Relaxed structures: amorphous Ge35As26S39

A learned potential made each cell by melting and quenching, and DFT then relaxed it at 0 K.

A cell of the glass, with its volume free (26 As, 35 Ge and 39 S atoms), relaxed in r2SCAN+rVV10:
100
Lattice="13.4202 0 0 0 13.4202 0 0 0 13.4202" pbc="T T T"
S 13.299 12.041 0.005
Ge 2.978 6.539 0.074
As 8.242 10.311 0.086
S 8.51 0.161 0.234
Ge 4.386 12.28 0.324
S 9.622 4.058 0.374
As 8.601 7.886 0.535
S 11.847 8.975 0.604
Ge 6.311 7.044 0.827
S 0.166 2.187 0.89
As 6.718 1.285 1.023
S 2.605 13.403 1.143
S 12.798 5.529 1.385
S 5.244 8.894 1.775
S 1.953 9.781 1.851
S 5.849 12.825 2.037
Ge 10.995 4.393 2.123
As 5.768 5.028 2.095
S 10.508 11.78 2.054
Ge 7.173 10.12 2.447
As 3.515 6.059 2.454
Ge 10.909 9.669 2.576
S 7.666 2.25 2.832
As 2.23 3.976 2.881
As 8.809 8.353 2.977
S 11.386 2.442 3.189
As 1.189 8.195 3.298
S 10.323 5.923 3.566
S 0.351 11.765 3.568
As 4.143 3.058 4.202
As 6.472 6.024 4.222
Ge 12.83 9.792 4.243
Ge 6.24 1.281 4.357
S 6.115 10.209 4.52
As 0.974 5.236 4.603
S 0.91 1.515 4.847
Ge 8.664 4.875 4.789
As 3.111 8.418 4.859
S 8.418 12.84 4.855
Ge 10.139 2.849 5.003
As 3.766 12.615 5.375
Ge 0.308 12.781 5.531
As 4.924 4.789 5.729
Ge 3.064 1.554 5.859
Ge 2.837 6.179 5.968
Ge 0.222 3.457 6.08
Ge 7.158 11.399 6.091
Ge 8.903 1.144 6.286
As 11.462 12.806 6.318
S 7.03 2.467 6.354
S 9.879 9.209 6.42
Ge 11.846 10.356 6.578
S 11.526 3.521 6.71
S 8.958 5.866 6.771
As 1.917 9.434 6.808
As 2.054 11.963 7.065
As 5.557 12.945 7.088
S 5.436 8.015 7.219
Ge 7.282 4.671 7.829
As 8.736 10.483 7.869
Ge 2.031 1.377 8.157
S 1.146 3.65 8.171
Ge 3.951 9.489 8.159
As 12.063 0.364 8.481
Ge 2.066 5.929 8.463
Ge 9.712 1.142 8.666
As 13.065 10.092 8.678
As 5.361 11.348 8.89
S 4.157 5.015 9.19
Ge 5.203 6.938 9.187
Ge 11.923 7.761 9.231
S 4.003 1.433 9.292
Ge 8.908 3.468 9.417
Ge 8.017 8.927 9.938
As 11.801 11.8 9.936
S 8.448 13.146 9.932
S 7.307 6.731 9.954
S 3.77 8.389 10.128
S 10.66 4.699 10.244
Ge 3.952 12.833 10.243
S 10.163 8.749 10.701
S 2.315 11.411 10.824
S 1.022 1.186 11.085
S 13.111 7.427 11.213
S 7.647 2.959 11.265
Ge 0.326 12.461 11.332
Ge 8.78 1.11 11.672
S 11.015 1.413 11.673
As 6.658 10.397 11.668
As 1.964 4.808 11.94
S 5.113 0.128 12.042
Ge 11.127 3.615 12.124
Ge 11.135 7.158 12.431
S 5.033 6.599 12.462
S 3.355 3.216 12.811
Ge 1.918 1.528 13.118
Ge 4.554 9.79 13.108
Ge 13.327 4.096 13.17
As 2.134 8.921 13.188
Ge 11.12 11.203 13.221

A cell of the glass, with its volume free (26 As, 35 Ge and 39 S atoms), relaxed in r2SCAN+rVV10:
100
Lattice="13.4976 0 0 0 13.4976 0 0 0 13.4976" pbc="T T T"
As 5.004 3.466 0.146
As 2.744 9.038 0.078
Ge 1.662 12.47 0.132
As 1.319 6.323 0.23
Ge 8.062 8.687 0.28
Ge 8.57 0.562 0.409
As 10.159 3.941 0.467
As 4.701 10.442 0.554
Ge 12.523 4.089 1.11
Ge 7.309 3.753 1.193
S 13.457 11.476 1.2
Ge 3.365 5.906 1.418
S 9.771 7.454 1.388
S 2.849 0.202 1.549
As 13.13 1.742 1.802
As 10.228 12.66 1.935
S 7.498 1.623 2.032
Ge 1.245 9.75 1.96
As 3.572 3.575 2.167
Ge 0.04 6.129 2.273
Ge 3.803 11.822 2.395
S 13.189 8.328 2.846
S 3.67 7.607 2.887
As 11.203 1.092 3.182
S 7.055 4.925 3.184
S 5.645 12.616 3.376
S 2.35 10.708 3.703
S 8.906 12.072 3.695
S 1.178 5.035 3.913
Ge 5.14 4.204 4.051
Ge 2.675 6.552 4.556
Ge 10.022 8.266 4.568
As 12.621 13.097 4.701
S 2.486 1.741 4.861
S 11.442 6.347 4.96
S 8.913 2.087 5.291
S 5.647 2.283 5.406
S 5.845 9.532 5.362
Ge 5.589 11.76 5.44
S 11.428 9.943 5.51
Ge 8.926 13.367 5.506
S 1.397 8.054 5.739
Ge 0.526 1.331 5.807
As 12.537 3.259 5.808
S 4.267 5.595 5.752
Ge 13.085 6.653 6.432
As 3.476 12.317 6.448
Ge 3.782 1.399 6.742
As 11.214 13.322 6.73
S 7.568 5.01 6.766
S 7.257 12.654 6.76
Ge 7.395 2.74 6.924
S 9.007 8.009 6.85
As 0.658 4.561 7.198
Ge 4.74 9.035 7.272
Ge 10.913 9.103 7.447
S 0.543 10.727 7.396
As 11.094 2.222 7.513
Ge 9.576 5.773 7.624
Ge 2.595 7.681 7.833
As 1.138 0.881 8.204
S 12.389 7.664 8.32
Ge 4.005 3.571 8.373
Ge 13.099 12.473 8.43
As 4.144 11.132 8.46
S 10.44 10.729 8.891
As 1.979 9.98 8.972
Ge 6.122 7.839 9.084
As 12.749 1.991 9.322
Ge 6.223 2.403 9.262
As 12.911 4.43 9.327
S 5.374 5.684 9.474
As 8.488 7.331 9.849
S 5.508 0.357 9.851
S 7.086 10.73 9.913
S 9.106 0.253 10.014
Ge 9.029 9.666 10.3
S 3.033 2.992 10.422
S 2.041 6.569 10.696
Ge 1.365 4.418 10.832
Ge 7.249 12.777 10.76
S 7.511 3.299 10.93
S 4.892 8.619 10.882
Ge 12.754 12.056 10.977
Ge 4.228 6.505 11.231
S 13.182 9.945 11.26
Ge 9.059 1.79 11.674
S 11.736 6.945 11.838
As 11.156 3.083 11.857
S 0.79 0.304 11.953
As 7.825 6.71 12.07
As 3.117 11.067 12.271
S 9.641 9.999 12.414
S 11.209 12.797 12.484
Ge 12.347 1.184 12.993
Ge 10.007 6.224 13.048
S 7.074 12.6 12.989
Ge 11.851 8.992 13.06
As 1.193 3.922 13.264
As 5.216 5.914 13.394

A cell of the glass, with its volume free (26 As, 35 Ge and 39 S atoms), relaxed in r2SCAN+rVV10:
100
Lattice="13.5746 0 0 0 13.5746 0 0 0 13.5746" pbc="T T T"
As 2.567 2.171 0.001
As 6.319 7.254 0.032
S 0.456 7.448 0.538
As 2.348 11.567 0.459
Ge 8.133 4.006 0.562
Ge 8.413 12.428 0.898
Ge 4.534 3.102 1.137
As 0.89 3.533 1.202
Ge 10.949 12.341 1.303
Ge 2.959 0.2 1.452
As 4.109 5.457 1.507
As 11.616 1.148 1.605
As 5.327 0.031 1.803
S 4.931 9.564 2.202
S 1.488 10.8 2.415
Ge 1.412 7.078 2.534
S 8.238 8.794 2.729
Ge 0.164 1.733 2.785
S 11.438 7.543 2.916
As 7.288 3.623 3.039
As 2.204 4.752 2.981
Ge 2.862 9.081 2.954
S 7.695 12.219 3.05
As 9.791 1.298 3.224
Ge 5.872 5.742 3.234
As 5.252 2.034 3.264
S 11.176 11.285 3.256
S 1.918 0.491 3.429
Ge 5.334 11.743 3.599
Ge 6.324 8.2 3.948
Ge 13.277 7.683 4.19
Ge 9.71 8.101 4.191
Ge 9.7 12.578 4.312
S 13.184 2.801 4.689
Ge 11.127 2.087 5.073
S 4.641 5.274 5.135
S 2.954 9.092 5.222
Ge 8.238 4.395 5.294
S 8.552 6.645 5.489
S 13.076 5.947 5.579
S 0.358 11.617 5.64
Ge 0.76 9.417 5.667
S 6.943 10.311 5.813
S 10.541 9.325 5.9
Ge 9.063 10.995 6.148
S 4.021 13.067 6.187
S 11.32 0.199 6.314
S 10.14 3.685 6.291
Ge 6.208 4.855 6.675
S 7.609 0.786 6.888
Ge 1.964 12.499 6.934
S 5.195 3.112 7.621
Ge 13.564 6.636 7.626
S 0.886 0.725 7.681
Ge 9.604 0.285 7.78
S 0.237 8.852 7.772
Ge 6.089 9.982 7.952
As 4.288 8.233 8.114
Ge 4.728 12.13 8.152
S 1.863 5.56 8.309
Ge 6.285 6.745 8.339
S 9.481 11.649 8.25
As 8.082 8.542 8.512
S 2.703 11.15 8.545
As 12.298 3.113 8.604
Ge 6.73 1.882 8.694
Ge 12.1 5.492 9.242
Ge 10.269 1.943 9.47
S 9.972 6.129 9.494
S 8.349 3.133 9.666
Ge 5.014 0.396 9.846
Ge 1.381 0.84 9.883
As 12.261 12.455 9.926
S 3.354 1.893 10.011
S 6.073 5.449 10.142
Ge 1.625 6.327 10.412
As 4.316 8.89 10.515
S 8.133 8.757 10.739
S 11.857 9.077 10.688
As 13.356 2.483 10.771
As 1.867 8.717 10.902
As 0.934 12.202 10.919
Ge 10.119 7.741 11.059
S 13.106 5.866 11.187
S 8.315 13.5 11.151
As 11.545 0.847 11.301
Ge 6.895 11.585 11.262
As 10.962 11.013 11.455
Ge 5.008 6.745 11.612
S 5.048 13.016 11.843
As 3 5.487 12.233
As 8.06 5.979 12.628
Ge 7.911 0.949 13.095
As 2.464 7.776 13.143
S 9.539 2.513 13.176
S 6.278 2.928 13.167
S 10.018 7.044 13.172
As 0.323 12.81 13.245
S 7.41 10.779 13.44
As 12.363 10.913 13.487

A cell of the glass, with its volume free (26 As, 35 Ge and 39 S atoms), relaxed in r2SCAN+rVV10:
100
Lattice="13.4911 0 0 0 13.4911 0 0 0 13.4911" pbc="T T T"
Ge 1.321 6.85 0.069
Ge 7.331 3.206 0.31
As 13.452 0.313 0.352
Ge 4.948 6.207 0.586
Ge 0.52 4.492 0.721
Ge 4.004 0.525 0.839
S 6.694 7.61 0.785
As 10.201 5.32 0.916
Ge 5.724 9.587 1.235
Ge 7.377 11.511 1.573
S 5.695 2.209 1.658
S 9.007 0.512 1.929
As 10.339 9.262 1.929
As 11.985 3.997 2.05
S 2.336 4.222 2.148
Ge 2.526 9.947 2.069
As 8.346 4.426 2.231
S 1.603 7.683 2.266
Ge 3.754 6.938 2.723
Ge 10.437 6.953 2.733
Ge 13.414 11.557 2.915
Ge 7.064 0.999 3.063
S 4.534 9.126 3.213
As 8.259 9.698 3.195
S 5.968 12.562 3.231
S 1.958 0.324 3.416
As 12.236 9.451 3.48
As 9.678 3.002 3.739
As 12.318 5.736 3.806
S 11.941 13.163 3.838
As 3.54 1.627 4.348
Ge 2.038 3.562 4.327
S 5.906 5.171 4.352
Ge 0.143 0.739 4.709
As 8.995 6.751 4.748
As 9.006 11.44 4.728
S 1.286 10.804 4.817
S 13.443 2.952 4.892
Ge 4.133 6.382 5.103
As 7.903 1.927 5.233
As 10.466 4.788 5.258
Ge 10.858 9.937 5.396
As 5.186 11.854 5.776
Ge 6.309 3.719 6.011
As 2.436 5.067 6.238
S 10.468 7.833 6.156
As 7.407 11.019 6.551
Ge 0.342 11.501 6.67
As 3.366 1.112 6.772
Ge 4.947 8.124 6.795
As 7.355 8.559 6.799
S 0.277 0.229 6.883
As 5.669 0.358 7.069
Ge 4.07 3.41 7.085
S 1.243 8.175 7.21
S 11.791 10.82 7.237
S 7.42 5.015 7.63
As 4.249 10.363 7.661
S 12.728 5.116 8.101
S 10.191 2.342 8.151
Ge 1.817 10.184 8.189
S 4.427 7.094 8.741
Ge 0.145 7.075 8.764
Ge 5.79 5.377 9.195
As 9.15 10.589 9.231
S 4.349 3.664 9.297
As 7.407 8.746 9.262
As 7.282 12.266 9.382
Ge 9.207 0.851 9.541
Ge 9.07 3.926 9.451
S 11.961 8.288 9.612
S 2.608 13.249 9.643
As 5.557 10.346 9.795
S 7.54 2.282 10.19
Ge 13.328 4.592 10.189
S 12.557 12.656 10.229
S 1.434 6.152 10.389
S 1.563 9.946 10.403
S 0.406 2.497 10.503
Ge 4.342 0.876 10.753
Ge 1.166 12.112 10.871
S 6.797 5.784 11.12
Ge 11.764 7.366 11.623
Ge 9.495 10.123 11.622
S 11.771 5.108 11.72
Ge 7.262 12.602 11.926
S 10.386 1.528 12.148
S 9.693 7.941 12.196
Ge 11.708 13.186 12.223
Ge 5.542 4.257 12.356
S 7.375 10.314 12.36
As 3.5 7.51 12.502
S 5.027 12.744 12.493
S 3.172 2.108 12.655
Ge 0.904 2.41 12.732
S 10.662 11.416 13.121
S 1.41 12.251 13.103
S 13.11 8.279 13.183
Ge 8.428 1.026 13.253
S 3.718 9.589 13.381

A cell of the glass, with its volume free (26 As, 35 Ge and 39 S atoms), relaxed in r2SCAN+rVV10:
100
Lattice="13.4628 0 0 0 13.4628 0 0 0 13.4628" pbc="T T T"
Ge 11.568 9.033 0.111
Ge 0.265 12.538 0.23
Ge 3.352 10.537 0.345
As 1.903 3.735 0.463
As 11.548 11.459 0.601
S 9.414 8.786 0.908
S 8.395 0.02 1.097
S 13.067 1.089 1.085
S 2.255 12.386 1.206
S 5.149 7.165 1.324
S 12.423 7.418 1.453
As 9.267 2.034 1.635
S 5.198 10.644 1.607
As 7.266 3.583 1.689
Ge 5.247 2.124 1.811
Ge 3.512 3.911 2.392
Ge 10.459 7.625 2.49
S 9.769 5.504 2.769
S 2.037 7.197 3.011
Ge 11.833 11.581 3.041
S 0.066 10.115 3.145
Ge 7.576 13.036 3.124
As 13.095 3.713 3.2
S 5.444 0.364 3.27
Ge 12.924 0.371 3.255
Ge 4.247 6.318 3.317
S 7.819 10.815 3.379
As 1.865 2.752 3.911
S 6.955 3.834 3.991
As 1.809 0.305 4.122
S 11.895 2.123 4.26
Ge 9.872 10.715 4.367
S 10.497 8.542 4.524
Ge 8.414 5.536 4.556
S 7.222 7.406 4.596
S 8.725 0.595 4.748
S 12.77 5.372 4.734
S 2.906 10.236 4.818
Ge 1.187 6.584 4.916
Ge 0.735 10.002 5.25
Ge 6.871 1.784 5.515
S 5.448 11.621 6.031
S 2.868 5.62 6.097
Ge 2.111 3.566 6.179
S 0.361 8.106 6.349
S 13.215 11.639 6.376
S 9.392 5.069 6.462
Ge 1.496 13.168 6.591
S 3.777 2.152 6.678
Ge 7.175 8.276 6.689
Ge 4.102 9.922 6.678
As 9.635 11.464 6.757
Ge 7.297 10.694 6.933
S 4.968 7.928 7.123
Ge 8.002 3.399 7.298
S 0.248 3.529 7.355
S 11.514 0.919 7.719
As 10.623 9.374 7.728
Ge 0.232 1.373 7.977
S 6.175 4.603 8.117
Ge 3.471 12.662 8.298
S 2.77 10.346 8.504
Ge 4.819 2.884 8.584
As 8.812 7.857 8.566
S 6.135 1.075 8.754
S 6.37 10.751 8.998
As 9.419 3.257 9.409
As 8.614 12.918 9.414
Ge 10.417 1.022 9.667
S 2.504 5.257 9.718
S 12.758 11.859 9.684
As 10.807 5.32 9.826
Ge 11.102 10.343 9.975
As 0.216 8.077 10.138
Ge 2.933 3.112 10.192
Ge 7.827 9.503 10.194
As 0.949 1.586 10.348
S 2.352 13.197 10.494
Ge 3.605 9.636 10.741
As 7.083 0.781 10.833
As 4.978 7.584 10.816
As 12.624 4.098 11.022
Ge 0.852 5.897 11.144
As 11.461 8.228 11.208
As 9.233 11.316 11.166
As 8.013 3.206 11.354
Ge 0.728 11.761 11.378
S 11.237 0.881 11.739
S 4.642 11.408 11.716
As 1.397 9.393 11.94
As 9.659 5.771 11.964
As 6.853 8.399 12.113
S 5.349 4.649 12.437
Ge 3.763 3.095 12.488
Ge 9.959 2.532 12.743
Ge 4.157 6.518 12.912
As 11.405 4.468 13.145
Ge 6.484 10.786 13.161
S 4.755 1.243 13.261
As 1.78 6.14 13.411

A cell of the glass, with its volume free (26 As, 35 Ge and 39 S atoms), relaxed in r2SCAN+rVV10:
100
Lattice="13.6023 0 0 0 13.6023 0 0 0 13.6023" pbc="T T T"
S 4.037 2.836 0.14
Ge 12.039 7.188 0.275
As 13.213 11.075 0.309
As 8.056 11.404 0.323
As 3.705 5.02 0.554
As 1.808 9.892 0.719
Ge 0.756 6.696 0.812
As 7.447 4.721 0.855
S 6.832 0.878 1.042
Ge 1.067 0.448 1.145
Ge 0.172 2.766 1.239
As 11.537 9.441 1.153
S 10.439 6.032 1.314
As 3.39 13.206 1.633
Ge 1.624 4.67 1.872
As 12.975 12.595 2.238
S 8.709 3.563 2.313
Ge 5.462 5.142 2.282
S 1.362 8.264 2.281
As 2.895 11.053 2.608
Ge 8.204 11.689 2.743
S 12.168 2.718 2.8
Ge 7.152 2.071 2.917
S 5.469 7.106 3.413
S 6.073 11.459 3.385
Ge 11.06 6.46 3.461
As 11.668 8.928 3.568
As 9.634 13.562 3.558
S 1.972 1.761 3.718
As 5.131 3.198 3.692
As 0.827 11.438 3.822
Ge 4.972 13.591 3.768
Ge 12.549 4.496 4.088
As 9.394 9.893 4.146
As 1.284 5.241 4.273
S 9.247 6.188 4.777
As 7.795 0.821 4.939
Ge 1.63 13.456 4.879
As 10.754 11.806 4.973
As 2.14 3.238 5.457
Ge 6.08 6.461 5.456
Ge 6.483 3.948 5.589
As 8.802 3.008 5.739
S 3.678 13.211 5.772
S 13.352 0.347 6.043
S 11.806 3.576 6.016
S 6.908 8.436 6.258
Ge 0.068 2.504 6.628
Ge 9.292 8.927 6.57
S 12.291 6.57 6.654
Ge 6.155 11.875 6.799
S 4.255 6.707 6.93
S 13.505 10.15 6.866
Ge 9.99 6.514 6.989
S 5.219 3.147 7.279
As 9.941 12.262 7.299
S 4.297 10.253 7.485
S 8.832 2.439 7.943
Ge 12.936 8.258 7.901
S 8.414 10.683 7.86
Ge 5.553 8.401 8.342
Ge 11.947 11.069 8.275
Ge 4.957 5.034 8.353
As 1.507 12.673 8.359
Ge 1.533 5.165 8.474
S 6.36 13.43 8.52
Ge 9.188 4.56 8.576
S 7.038 5.755 8.947
Ge 0.221 2.177 9.059
S 11.263 9.064 9.132
S 2.19 1.063 9.194
S 1.038 7.518 9.168
Ge 3.382 11.305 9.323
As 11.981 0.711 9.857
S 3.468 4.918 9.927
As 13.256 12.197 10.02
S 0.219 4.143 10.066
Ge 5.359 12.377 10.173
S 6.566 10.634 10.936
As 6.801 2.589 11.049
As 9.64 4.608 11.03
S 2.794 10.052 11.08
Ge 7.11 5.183 11.35
Ge 0.14 8.475 11.306
S 9.054 2.441 11.35
Ge 4.07 8.011 11.521
S 10.29 10.817 11.577
S 11.802 7.079 11.712
S 4.637 0.072 11.808
Ge 9.212 12.924 12.097
Ge 12.416 1.065 12.261
S 1.738 6.986 12.383
S 0.861 0.123 12.516
S 12.649 3.189 12.94
Ge 3.583 11.97 12.981
As 9.449 9.53 13.132
Ge 5.749 10.63 13.111
Ge 6.296 2.721 13.431
S 5.268 8.461 13.486
S 10.891 0.096 13.577
